Relaxed crystal structures

Sr2Au3Zn2 (Cmcm), relaxed in r2SCAN:
{"group": "Cmcm", "cell": {"a": 4.346, "b": 19.672, "c": 7.586}, "sites": [["Sr", "4c", 0, 0.0578, 0.25], ["Sr", "4c", 0, 0.8422, 0.25], ["Au", "4c", 0, 0.2238, 0.25], ["Au", "8f", 0, 0.4337, 0.0589], ["Zn", "8f", 0, 0.3071, 0.5614]]}

Sr3Au4Sn4 (Immm), relaxed in r2SCAN:
{"group": "Immm", "cell": {"a": 4.366, "b": 4.711, "c": 28.678}, "sites": [["Sr", "2a", 0, 0, 0], ["Sr", "4j", 0.5, 0, 0.355], ["Au", "4i", 0, 0, 0.4518], ["Au", "4j", 0.5, 0, 0.1895], ["Sn", "4i", 0, 0, 0.2531], ["Sn", "4j", 0.5, 0, 0.095]]}

Sr3Au4Sn4 (Immm), relaxed in r2SCAN:
{"group": "Immm", "cell": {"a": 15.783, "b": 7.47, "c": 4.799}, "sites": [["Sr", "2d", 0.5, 0, 0.5], ["Sr", "4e", 0.1313, 0, 0], ["Au", "8n", 0.3341, 0.1907, 0], ["Sn", "4f", 0.2225, 0.5, 0], ["Sn", "4h", 0, 0.1885, 0.5]]}

BaAu10Pb (Pmmm), relaxed in r2SCAN:
{"group": "Pmmm", "cell": {"a": 4.575, "b": 5.729, "c": 9.894}, "sites": [["Ba", "1a", 0, 0, 0], ["Au", "1d", 0.5, 0, 0.5], ["Au", "1f", 0.5, 0.5, 0], ["Au", "2q", 0, 0, 0.3412], ["Au", "2r", 0, 0.5, 0.18], ["Au", "4v", 0.5, 0.2476, 0.2489], ["Pb", "1g", 0, 0.5, 0.5]]}

BaAu10Pb (I41/amd), relaxed in r2SCAN:
{"group": "I4_1/amd", "origin": 1, "cell": {"a": 11.506, "c": 7.658}, "sites": [["Ba", "4a", 0, 0, 0], ["Pb", "4b", 0, 0, 0.5], ["Au", "8d", 0, 0.25, 0.625], ["Au", "32i", 0.1204, 0.2145, 0.3044]]}

CsAu3Pb4 (P4/mmm), relaxed in r2SCAN:
{"group": "P4/mmm", "cell": {"a": 4.995, "c": 9.471}, "sites": [["Cs", "1a", 0, 0, 0], ["Au", "1b", 0, 0, 0.5], ["Au", "2h", 0.5, 0.5, 0.1447], ["Pb", "4i", 0, 0.5, 0.3253]]}

CsAu3Pb4 (Cmcm), relaxed in r2SCAN:
{"group": "Cmcm", "cell": {"a": 4.793, "b": 15.065, "c": 13.636}, "sites": [["Cs", "4c", 0, 0.7471, 0.25], ["Au", "4c", 0, 0.0208, 0.25], ["Au", "8f", 0, 0.2963, 0.0253], ["Pb", "8f", 0, 0.4612, 0.1308], ["Pb", "8f", 0, 0.1006, 0.0486]]}

Sr2Au3Zn2 (Cmcm), relaxed in revTPSS:
{"group": "Cmcm", "cell": {"a": 4.343, "b": 19.481, "c": 7.507}, "sites": [["Sr", "4c", 0, 0.0575, 0.25], ["Sr", "4c", 0, 0.8421, 0.25], ["Au", "4c", 0, 0.2239, 0.25], ["Au", "8f", 0, 0.4336, 0.0604], ["Zn", "8f", 0, 0.3061, 0.5597]]}

AcAu3Ga2 (Pnma), relaxed in r2SCAN:
{"group": "Pnma", "cell": {"a": 13.197, "b": 5.713, "c": 6.825}, "sites": [["Ac", "4c", 0.41, 0.25, 0.8169], ["Au", "4c", 0.2176, 0.25, 0.1229], ["Au", "4c", 0.1535, 0.25, 0.5183], ["Au", "4c", 0.0062, 0.25, 0.12], ["Ga", "8d", 0.345, 0.004, 0.3325]]}
